Relaxed crystal structures

LuAgSi (P-62m), relaxed in r2SCAN:
{"group": "P-62m", "cell": {"a": 6.904, "c": 4.113}, "sites": [["Lu", "3g", 0.5808, 0, 0.5], ["Ag", "3f", 0.2511, 0, 0], ["Si", "2c", "1/3", "2/3", 0], ["Si", "1b", 0, 0, 0.5]]}

LuAgAl (P-62m), relaxed in r2SCAN:
{"group": "P-62m", "cell": {"a": 6.932, "c": 4.362}, "sites": [["Lu", "3g", 0.5655, 0, 0.5], ["Ag", "3f", 0.2417, 0, 0], ["Al", "2c", "1/3", "2/3", 0], ["Al", "1b", 0, 0, 0.5]]}

Lu2Ag (I4/mmm), relaxed in r2SCAN:
{"group": "I4/mmm", "cell": {"a": 3.507, "c": 12.053}, "sites": [["Ag", "2a", 0, 0, 0], ["Lu", "4e", 0, 0, 0.3509]]}

LuAgIn (P-62m), relaxed in r2SCAN:
{"group": "P-62m", "cell": {"a": 7.826, "c": 3.735}, "sites": [["Lu", "3g", 0.6032, 0, 0.5], ["In", "3f", 0.2705, 0, 0], ["Ag", "2c", "1/3", "2/3", 0], ["Ag", "1b", 0, 0, 0.5]]}

LuAgCd (P-62m), relaxed in r2SCAN:
{"group": "P-62m", "cell": {"a": 7.728, "c": 3.797}, "sites": [["Lu", "3g", 0.5953, 0, 0.5], ["Cd", "3f", 0.2647, 0, 0], ["Ag", "2c", "1/3", "2/3", 0], ["Ag", "1b", 0, 0, 0.5]]}

LuAgGa (P-62m), relaxed in r2SCAN:
{"group": "P-62m", "cell": {"a": 7.53, "c": 3.625}, "sites": [["Lu", "3g", 0.6061, 0, 0.5], ["Ga", "3f", 0.2714, 0, 0], ["Ag", "2c", "1/3", "2/3", 0], ["Ag", "1b", 0, 0, 0.5]]}

LuAgTl (P-62m), relaxed in r2SCAN:
{"group": "P-62m", "cell": {"a": 7.952, "c": 3.699}, "sites": [["Lu", "3g", 0.6093, 0, 0.5], ["Tl", "3f", 0.2787, 0, 0], ["Ag", "2c", "1/3", "2/3", 0], ["Ag", "1b", 0, 0, 0.5]]}
